Relaxed structures: Pnma Co2Si(101) on P-3m1 SrZn2P2(0001)

2 cells of Co2Si(101) on 4 of SrZn2P2(0001), with [010] along [1-100]; the film is strained by −3.7% and −4.0% in the plane and +3.6% along its normal. The learned potential PET-MAD placed the film on the substrate, for up to three pairs of terminations. DFT then relaxed up to 6 Å on each side of the interface, with the rest of the substrate held and the rest of the film rigid, and the same atoms of each slab alone.

The interface (48 Co, 32 P, 24 Si, 16 Sr and 32 Zn atoms), relaxed in r2SCAN+rVV10:
152
Lattice="0 7.0461 0 -8.1361 0 0 0 0 51.84" pbc="T T F"
Zn -6.104 1.176 6.539
Zn -2.036 1.176 6.539
Zn -4.07 4.699 6.539
Zn -0.002 4.699 6.539
P -4.071 2.349 6.886
P -0.003 2.349 6.886
P -6.105 5.872 6.886
P -2.037 5.872 6.886
Sr -4.07 0.001 8.953
Sr -0.002 0.001 8.953
Sr -6.104 3.524 8.953
Sr -2.036 3.524 8.953
P -6.103 1.174 10.888
P -2.035 1.174 10.888
P -4.069 4.697 10.888
P -0.001 4.697 10.888
Zn -4.068 2.349 11.551
Zn 0 2.349 11.551
Zn -6.102 5.872 11.551
Zn -2.034 5.872 11.551
Zn -6.102 1.174 13.394
Zn -2.034 1.174 13.394
Zn -4.068 4.697 13.394
Zn 0 4.697 13.394
P -4.068 2.349 14.061
P 0 2.349 14.061
P -6.102 5.872 14.061
P -2.034 5.872 14.061
Sr -4.068 0 16.012
Sr 0 0 16.012
Sr -6.102 3.523 16.012
Sr -2.034 3.523 16.012
P -6.102 1.174 17.963
P -2.034 1.174 17.963
P -4.068 4.697 17.963
P 0 4.697 17.963
Zn -4.068 2.349 18.631
Zn 0 2.349 18.631
Zn -6.102 5.872 18.631
Zn -2.034 5.872 18.631
Zn -6.102 1.174 20.473
Zn -2.034 1.174 20.473
Zn -4.068 4.697 20.473
Zn 0 4.697 20.473
P -4.068 2.349 21.14
P 0 2.349 21.14
P -6.102 5.872 21.14
P -2.034 5.872 21.14
Sr -4.068 0 23.091
Sr 0 0 23.091
Sr -6.102 3.523 23.091
Sr -2.034 3.523 23.091
P -6.102 1.174 25.043
P -2.034 1.174 25.043
P -4.068 4.697 25.043
P 0 4.697 25.043
Zn -4.068 2.349 25.71
Zn 0 2.349 25.71
Zn -6.102 5.872 25.71
Zn -2.034 5.872 25.71
Zn -6.102 1.174 27.553
Zn -2.034 1.174 27.553
Zn -4.068 4.697 27.553
Zn 0 4.697 27.553
P -8.13 2.354 28.234
P -4.063 2.352 28.225
P -2.038 5.845 28.204
P -6.104 5.867 28.2
Sr -4.059 7.017 30.079
Sr -0.036 7.007 30.098
Sr -2.007 3.5 30.232
Sr -6.069 3.602 30.201
P -6.15 1.242 31.836
P -2.018 1.104 32.027
P -8.014 4.652 32.342
Zn -4.086 1.985 32.565
Zn -2.014 5.836 32.579
Zn -6.232 6.196 32.615
Zn -8.06 2.251 32.878
P -4.124 4.506 32.892
Co -5.998 1.187 34.109
Co -6.007 4.451 34.099
Co -2.61 0.689 34.186
Co -4.529 6.299 34.523
Co -0.205 4.202 34.564
Co -2.716 4.727 34.647
Si -1.827 2.672 34.736
Co -4.264 2.866 34.706
Si -1.117 6.243 34.891
Co -0.172 1.181 35.095
Si -6.719 6.383 35.271
Si -6.599 2.852 35.464
Si -4.381 1.078 35.982
Si -4.497 4.685 36.131
Co -2.834 6.443 36.445
Co -2.849 2.993 36.644
Co -6.624 1.101 36.81
Co -0.305 2.923 36.834
Co -6.709 4.687 36.762
Co -0.233 6.501 36.934
Si -1.584 1.172 37.045
Si -1.514 4.716 36.974
Co -5.077 2.891 37.359
Co -5.061 6.441 37.409
Co -3.511 1.172 38.169
Co -3.473 4.721 38.263
Si -6.995 2.934 38.577
Si -6.948 6.452 38.669
Co -0.116 1.173 38.803
Co -1.872 2.928 38.806
Co -0.135 4.701 38.77
Co -1.872 6.472 38.768
Co -5.722 1.19 39.136
Co -5.724 4.673 39.115
Si -4.078 2.93 39.471
Si -4.083 6.471 39.487
Si -1.889 1.174 40.24
Si -1.889 4.697 40.24
Co -0.241 2.936 40.569
Co -0.241 6.458 40.569
Co -4.111 1.176 40.926
Co -4.111 4.699 40.926
Co -5.829 2.938 40.963
Co -5.829 6.46 40.963
Si -7.114 1.175 41.087
Si -7.114 4.698 41.087
Co -2.506 2.935 41.451
Co -2.506 6.458 41.451
Co -0.874 1.176 42.291
Co -0.874 4.699 42.291
Si -4.391 2.938 42.736
Si -4.391 6.461 42.736
Co -5.676 1.176 42.86
Co -7.416 2.937 42.88
Co -5.676 4.699 42.86
Co -7.416 6.46 42.88
Co -3.128 1.176 43.182
Co -3.128 4.699 43.182
Si -1.515 2.938 43.5
Si -1.515 6.461 43.5
Si -7.337 1.176 44.394
Si -7.337 4.699 44.394
Co -5.806 2.936 44.679
Co -5.806 6.46 44.679
Co -1.529 1.178 44.93
Co -1.529 4.701 44.93
Co -3.236 2.938 44.97
Co -3.236 6.461 44.97
Si -4.522 1.176 45.136
Si -4.522 4.699 45.136
Co -0.132 2.937 45.357
Co -0.132 6.46 45.357

The strained slab of Pnma Co2Si(101) alone (48 Co and 24 Si atoms), relaxed in r2SCAN+rVV10:
72
Lattice="0 7.0461 0 -8.1361 0 0 0 0 24" pbc="T T F"
Co -5.744 1.191 6.467
Si -1.733 2.915 6.482
Co -5.744 4.638 6.467
Si -1.256 6.437 6.539
Co -4.319 2.915 6.791
Co -2.735 1.014 6.866
Co -2.735 4.815 6.866
Co -4.552 6.437 7.017
Co -0.221 1.287 7.124
Co -0.221 4.541 7.124
Si -6.965 6.437 7.122
Si -6.714 2.914 7.433
Si -4.428 1.193 8.342
Si -4.428 4.636 8.342
Co -2.808 2.914 8.613
Co -2.813 6.437 8.659
Co -6.659 1.106 8.908
Co -6.659 4.722 8.908
Co -0.265 6.437 8.889
Co -0.222 2.914 9.029
Si -1.539 1.161 9.104
Si -1.539 4.668 9.105
Co -5.073 2.914 9.583
Co -5.015 6.438 9.576
Co -3.441 1.17 10.391
Co -3.441 4.659 10.391
Si -6.973 6.437 10.674
Si -6.966 2.914 10.768
Co -0.111 1.14 10.896
Co -1.833 2.914 10.903
Co -0.111 4.688 10.896
Co -1.84 6.437 10.896
Co -5.715 1.137 11.276
Co -5.715 4.692 11.276
Si -4.055 2.915 11.636
Si -4.04 6.438 11.631
Si -1.864 1.151 12.373
Si -1.864 4.674 12.373
Co -0.216 2.913 12.702
Co -0.216 6.436 12.702
Co -4.086 1.154 13.059
Co -5.804 2.915 13.096
Co -4.086 4.677 13.059
Co -5.804 6.438 13.096
Si -7.089 1.152 13.22
Si -7.089 4.675 13.22
Co -2.482 2.913 13.584
Co -2.482 6.436 13.584
Co -0.849 1.154 14.424
Co -0.849 4.677 14.424
Si -4.366 2.915 14.869
Si -4.366 6.438 14.869
Co -5.651 1.154 14.993
Co -7.391 2.914 15.012
Co -5.651 4.677 14.993
Co -7.391 6.437 15.012
Co -3.104 1.154 15.315
Co -3.104 4.677 15.315
Si -1.49 2.916 15.633
Si -1.49 6.439 15.633
Si -7.312 1.153 16.527
Si -7.312 4.676 16.527
Co -5.781 2.914 16.812
Co -5.781 6.437 16.812
Co -1.504 1.156 17.063
Co -3.211 2.916 17.104
Co -1.504 4.679 17.063
Co -3.211 6.439 17.104
Si -4.497 1.154 17.269
Si -4.497 4.677 17.269
Co -0.107 2.915 17.49
Co -0.107 6.438 17.49

The interface (48 Co, 32 P, 24 Si, 16 Sr and 32 Zn atoms), relaxed in r2SCAN+rVV10:
152
Lattice="0 7.0461 0 -8.1361 0 0 0 0 51.84" pbc="T T F"
Zn -6.104 1.176 6.503
Zn -2.036 1.176 6.503
Zn -4.07 4.699 6.503
Zn -0.002 4.699 6.503
P -4.071 2.349 6.85
P -0.003 2.349 6.85
P -6.105 5.872 6.85
P -2.037 5.872 6.85
Sr -4.07 0.001 8.916
Sr -0.002 0.001 8.916
Sr -6.104 3.524 8.916
Sr -2.036 3.524 8.916
P -6.103 1.174 10.851
P -2.035 1.174 10.851
P -4.069 4.697 10.851
P -0.001 4.697 10.851
Zn -4.068 2.349 11.515
Zn 0 2.349 11.515
Zn -6.102 5.872 11.515
Zn -2.034 5.872 11.515
Zn -6.102 1.174 13.358
Zn -2.034 1.174 13.358
Zn -4.068 4.697 13.358
Zn 0 4.697 13.358
P -4.068 2.349 14.025
P 0 2.349 14.025
P -6.102 5.872 14.025
P -2.034 5.872 14.025
Sr -4.068 0 15.976
Sr 0 0 15.976
Sr -6.102 3.523 15.976
Sr -2.034 3.523 15.976
P -6.102 1.174 17.927
P -2.034 1.174 17.927
P -4.068 4.697 17.927
P 0 4.697 17.927
Zn -4.068 2.349 18.594
Zn 0 2.349 18.594
Zn -6.102 5.872 18.594
Zn -2.034 5.872 18.594
Zn -6.102 1.174 20.437
Zn -2.034 1.174 20.437
Zn -4.068 4.697 20.437
Zn 0 4.697 20.437
P -4.068 2.349 21.104
P 0 2.349 21.104
P -6.102 5.872 21.104
P -2.034 5.872 21.104
Sr -4.068 0 23.055
Sr 0 0 23.055
Sr -6.102 3.523 23.055
Sr -2.034 3.523 23.055
P -6.102 1.174 25.006
P -2.034 1.174 25.006
P -4.068 4.697 25.006
P 0 4.697 25.006
Zn -4.068 2.349 25.673
Zn 0 2.349 25.673
Zn -6.102 5.872 25.673
Zn -2.034 5.872 25.673
Zn -6.102 1.174 27.516
Zn -2.034 1.174 27.516
Zn -4.068 4.697 27.516
Zn 0 4.697 27.516
P -8.131 2.344 28.195
P -4.055 2.366 28.187
P -6.106 5.88 28.167
P -2.01 5.857 28.159
Sr -3.986 7.02 30.013
Sr -6.12 3.603 30.133
Sr -0.039 7.039 30.146
Sr -1.949 3.555 30.165
P -6.006 1.085 31.638
P -4.019 4.785 32.09
Zn -4.132 2.362 32.222
P -1.955 1.444 32.543
Zn -1.974 6.063 32.548
P -8.084 4.647 32.584
Zn -6.148 5.88 32.645
Zn -7.576 2.16 32.894
Si -4.986 3.659 34.209
Si -5.032 0.266 34.259
Co -3.526 5.45 34.301
Co -3.412 1.832 34.397
Co -1 1.896 34.629
Co -7.195 3.741 34.65
Co -0.861 5.361 34.593
Co -7.249 0.217 34.732
Si -2.108 0.064 34.988
Si -2.209 3.697 34.957
Co -5.612 5.471 35.4
Co -5.583 1.963 35.489
Co -4.025 0.165 36.263
Si -7.607 1.941 36.3
Co -4.042 3.695 36.262
Si -7.594 5.458 36.358
Co -2.397 5.441 36.623
Co -0.682 0.166 36.744
Co -2.406 1.926 36.675
Co -0.701 3.686 36.694
Co -6.328 0.178 37.062
Co -6.347 3.701 37.056
Si -4.613 1.932 37.498
Si -4.639 5.454 37.459
Si -2.469 0.158 38.143
Si -2.465 3.695 38.139
Co -0.82 1.936 38.477
Co -0.83 5.446 38.473
Co -4.684 0.16 38.887
Co -6.413 1.934 38.874
Co -4.685 3.701 38.886
Co -6.419 5.46 38.869
Si -7.709 0.172 39.01
Si -7.705 3.693 39.008
Co -3.062 1.932 39.409
Co -3.059 5.451 39.419
Co -1.486 0.172 40.248
Co -1.486 3.695 40.248
Si -4.989 1.933 40.64
Si -4.989 5.456 40.64
Co -6.275 0.171 40.788
Co -8.008 1.932 40.78
Co -6.275 3.694 40.788
Co -8.008 5.455 40.78
Co -3.727 0.17 41.156
Co -3.727 3.694 41.156
Si -2.08 1.933 41.493
Si -2.08 5.457 41.493
Si -8.06 0.17 42.204
Si -8.06 3.693 42.204
Co -6.397 1.932 42.581
Co -6.397 5.455 42.581
Co -2.148 0.172 42.983
Co -3.824 1.932 42.952
Co -2.148 3.695 42.983
Co -3.824 5.455 42.952
Si -5.137 0.171 43.067
Si -5.137 3.694 43.067
Co -0.567 1.933 43.435
Co -0.567 5.456 43.435
Co -7.057 0.172 44.26
Co -7.057 3.695 44.26
Co -3.746 0.173 44.812
Co -5.428 1.931 44.774
Si -2.448 1.934 44.847
Co -3.746 3.696 44.812
Co -5.428 5.454 44.774
Si -2.448 5.457 44.847
Co -1.095 0.172 45.175
Co -1.095 3.695 45.175
Si -7.653 1.934 45.478
Si -7.653 5.457 45.478

The strained slab of Pnma Co2Si(101) alone (48 Co and 24 Si atoms), relaxed in r2SCAN+rVV10:
72
Lattice="0 7.0461 0 -8.1361 0 0 0 0 25.6" pbc="T T F"
Si -4.912 0.205 7.125
Si -4.909 3.728 7.124
Co -3.304 1.965 7.436
Co -3.304 5.491 7.436
Si -1.925 0.205 7.684
Si -1.928 3.728 7.685
Co -7.145 0.205 7.816
Co -0.635 1.968 7.782
Co -7.143 3.728 7.817
Co -0.634 5.489 7.782
Co -5.472 1.967 8.354
Co -5.473 5.489 8.354
Co -3.855 0.205 9.177
Co -3.855 3.728 9.177
Si -7.41 1.967 9.524
Si -7.41 5.49 9.525
Co -2.268 1.967 9.614
Co -2.268 5.49 9.614
Co -0.579 0.205 9.687
Co -0.579 3.728 9.687
Co -6.142 0.205 10.027
Co -6.142 3.728 10.027
Si -4.486 1.967 10.412
Si -4.486 5.49 10.411
Si -2.352 0.205 11.103
Si -2.352 3.728 11.103
Co -0.709 1.966 11.459
Co -0.709 5.49 11.459
Co -6.284 1.966 11.829
Co -6.284 5.49 11.829
Co -4.542 0.205 11.852
Co -4.542 3.728 11.852
Si -7.577 0.205 11.979
Si -7.577 3.728 11.979
Co -2.937 1.967 12.39
Co -2.937 5.49 12.39
Co -1.354 0.206 13.217
Co -1.354 3.729 13.217
Si -4.858 1.966 13.609
Si -4.858 5.489 13.609
Co -7.877 1.966 13.75
Co -7.877 5.489 13.75
Co -6.144 0.205 13.757
Co -6.144 3.728 13.757
Co -3.596 0.204 14.126
Co -3.596 3.727 14.126
Si -1.949 1.967 14.462
Si -1.949 5.49 14.462
Si -7.929 0.204 15.173
Si -7.929 3.727 15.173
Co -6.266 1.966 15.55
Co -6.266 5.489 15.55
Co -3.692 1.966 15.922
Co -3.692 5.489 15.922
Si -5.006 0.204 16.037
Co -2.017 0.206 15.952
Si -5.006 3.727 16.037
Co -2.017 3.729 15.952
Co -0.436 1.967 16.404
Co -0.436 5.49 16.404
Co -6.926 0.205 17.23
Co -6.926 3.729 17.23
Co -5.297 1.965 17.743
Co -5.297 5.488 17.743
Co -3.615 0.207 17.782
Si -2.317 1.968 17.816
Co -3.615 3.73 17.782
Si -2.317 5.491 17.816
Co -0.964 0.206 18.144
Co -0.964 3.729 18.144
Si -7.521 1.967 18.447
Si -7.521 5.49 18.447

The interface (48 Co, 32 P, 24 Si, 16 Sr and 32 Zn atoms), relaxed in r2SCAN+rVV10:
152
Lattice="0 7.0461 0 -8.1361 0 0 0 0 53.76" pbc="T T F"
Zn -6.104 1.176 7.216
Zn -2.036 1.176 7.216
Zn -4.07 4.699 7.216
Zn -0.002 4.699 7.216
P -4.071 2.349 7.563
P -0.003 2.349 7.563
P -6.105 5.872 7.563
P -2.037 5.872 7.563
Sr -4.07 0.001 9.63
Sr -0.002 0.001 9.63
Sr -6.104 3.524 9.63
Sr -2.036 3.524 9.63
P -6.103 1.174 11.565
P -2.035 1.174 11.565
P -4.069 4.697 11.565
P -0.001 4.697 11.565
Zn -4.068 2.349 12.228
Zn 0 2.349 12.228
Zn -6.102 5.872 12.228
Zn -2.034 5.872 12.228
Zn -6.102 1.174 14.071
Zn -2.034 1.174 14.071
Zn -4.068 4.697 14.071
Zn 0 4.697 14.071
P -4.068 2.349 14.738
P 0 2.349 14.738
P -6.102 5.872 14.738
P -2.034 5.872 14.738
Sr -4.068 0 16.689
Sr 0 0 16.689
Sr -6.102 3.523 16.689
Sr -2.034 3.523 16.689
P -6.102 1.174 18.641
P -2.034 1.174 18.641
P -4.068 4.697 18.641
P 0 4.697 18.641
Zn -4.068 2.349 19.308
Zn 0 2.349 19.308
Zn -6.102 5.872 19.308
Zn -2.034 5.872 19.308
Zn -6.102 1.174 21.151
Zn -2.034 1.174 21.151
Zn -4.068 4.697 21.151
Zn 0 4.697 21.151
P -4.068 2.349 21.817
P 0 2.349 21.817
P -6.102 5.872 21.817
P -2.034 5.872 21.817
Sr -4.068 0 23.769
Sr 0 0 23.769
Sr -6.102 3.523 23.769
Sr -2.034 3.523 23.769
P -6.102 1.174 25.72
P -2.034 1.174 25.72
P -4.068 4.697 25.72
P 0 4.697 25.72
Zn -4.068 2.349 26.387
Zn 0 2.349 26.387
Zn -6.102 5.872 26.387
Zn -2.034 5.872 26.387
Zn -6.102 1.174 28.23
Zn -2.034 1.174 28.23
Zn -4.068 4.697 28.23
Zn 0 4.697 28.23
P -8.131 2.316 28.888
P -4.078 2.351 28.867
P -6.104 5.869 28.917
P -2.022 5.885 28.905
Sr -2.004 3.491 30.716
Sr -4.073 0.076 30.831
Sr -6.161 3.466 30.845
Sr -8.072 7.033 30.968
P -4.12 4.741 32.466
P -0.125 4.604 32.802
Zn -2.114 5.739 33.001
Zn -3.946 2.55 33.073
P -1.988 1.119 33.239
P -5.925 1.215 33.162
Zn -7.961 2.348 33.475
Zn -6.224 5.098 33.763
Co -3.878 4.846 34.731
Co -5.607 2.804 34.894
Co -5.5 7.003 34.934
Co -3.547 1.395 35.121
Co -0.932 4.914 35.13
Si -2.396 3.263 35.199
Si -2.456 6.557 35.211
Co -1.092 1.393 35.379
Si -7.581 6.735 35.717
Si -7.603 3.103 35.847
Si -5.516 4.903 36.351
Si -5.459 1.391 36.611
Co -3.915 3.196 36.847
Co -3.91 6.612 36.86
Co -1.32 3.168 37.202
Co -7.681 4.928 37.191
Co -1.307 6.632 37.165
Co -7.728 1.364 37.29
Si -2.621 1.381 37.341
Si -2.61 4.903 37.445
Co -6.12 3.168 37.792
Co -6.115 6.648 37.788
Co -4.509 1.386 38.649
Co -4.566 4.903 38.571
Si -8.033 3.141 38.989
Si -8.035 6.665 38.988
Co -1.205 1.378 39.149
Co -2.918 3.155 39.134
Co -2.917 6.655 39.13
Co -1.172 4.903 39.173
Co -6.772 1.379 39.524
Co -6.779 4.905 39.521
Si -5.112 3.153 39.876
Si -5.111 6.658 39.87
Si -2.955 1.382 40.613
Si -2.955 4.905 40.613
Co -1.307 3.139 40.942
Co -1.307 6.662 40.942
Co -5.169 1.383 41.317
Co -6.887 3.143 41.318
Co -5.169 4.906 41.317
Co -6.887 6.666 41.318
Si -0.043 1.38 41.459
Si -0.043 4.903 41.459
Co -3.559 3.143 41.858
Co -3.559 6.666 41.858
Co -1.962 1.383 42.667
Co -1.962 4.905 42.667
Si -5.455 3.144 43.109
Si -5.455 6.667 43.109
Co -6.735 1.382 43.248
Co -0.329 3.142 43.187
Co -6.735 4.905 43.248
Co -0.329 6.665 43.187
Co -4.197 1.383 43.612
Co -4.197 4.905 43.612
Si -2.558 3.145 43.94
Si -2.558 6.668 43.94
Si -0.443 1.382 44.58
Si -0.443 4.905 44.58
Co -6.904 3.144 45.061
Co -6.904 6.667 45.061
Co -2.605 1.384 45.396
Co -4.327 3.144 45.356
Co -2.605 4.907 45.396
Co -4.327 6.667 45.356
Si -5.623 1.383 45.617
Si -5.623 4.906 45.617
Co -1.065 3.144 45.8
Co -1.065 6.667 45.8
Co -7.673 1.384 46.592
Co -7.673 4.907 46.592

The strained slab of Pnma Co2Si(101) alone (48 Co and 24 Si atoms), relaxed in r2SCAN+rVV10:
72
Lattice="0 7.0461 0 -8.1361 0 0 0 0 25.6" pbc="T T F"
Si -2.405 3.14 6.95
Si -2.39 6.663 6.953
Co -3.683 1.375 7.13
Co -5.427 3.14 7.077
Co -3.683 4.906 7.13
Co -5.434 6.664 7.081
Co -1.068 1.384 7.407
Co -1.068 4.897 7.407
Si -7.579 6.663 7.748
Si -7.572 3.14 7.752
Si -5.518 1.38 8.486
Si -5.518 4.901 8.486
Co -3.854 3.14 8.863
Co -3.854 6.663 8.864
Co -1.265 3.14 9.186
Co -1.265 6.663 9.183
Co -7.696 1.379 9.262
Si -2.573 1.379 9.328
Co -7.696 4.902 9.262
Si -2.573 4.902 9.328
Co -6.098 3.14 9.787
Co -6.097 6.663 9.785
Co -4.5 1.38 10.576
Co -4.5 4.902 10.576
Si -8.011 3.14 10.995
Si -8.011 6.663 10.994
Co -1.177 1.377 11.142
Co -2.892 3.14 11.117
Co -1.177 4.901 11.142
Co -2.893 6.663 11.117
Co -6.744 1.379 11.52
Co -6.744 4.902 11.52
Si -5.082 3.141 11.861
Si -5.082 6.664 11.86
Si -2.926 1.38 12.604
Si -2.926 4.902 12.604
Co -1.278 3.136 12.933
Co -1.278 6.659 12.933
Co -5.141 1.381 13.308
Co -6.858 3.141 13.309
Co -5.141 4.904 13.308
Co -6.858 6.664 13.309
Si -0.014 1.378 13.45
Si -0.014 4.901 13.45
Co -3.531 3.141 13.849
Co -3.531 6.664 13.849
Co -1.933 1.38 14.658
Co -1.933 4.903 14.658
Si -5.426 3.142 15.1
Si -5.426 6.665 15.1
Co -6.706 1.38 15.239
Co -0.3 3.14 15.178
Co -6.706 4.903 15.239
Co -0.3 6.663 15.178
Co -4.169 1.38 15.603
Co -4.169 4.903 15.603
Si -2.529 3.143 15.93
Si -2.529 6.666 15.93
Si -0.414 1.38 16.571
Si -0.414 4.903 16.571
Co -6.875 3.142 17.052
Co -6.875 6.665 17.052
Co -4.298 3.142 17.347
Co -4.298 6.665 17.347
Co -2.577 1.382 17.386
Co -2.577 4.905 17.386
Si -5.594 1.381 17.607
Si -5.594 4.904 17.607
Co -1.037 3.142 17.791
Co -1.037 6.665 17.791
Co -7.644 1.381 18.583
Co -7.644 4.904 18.583
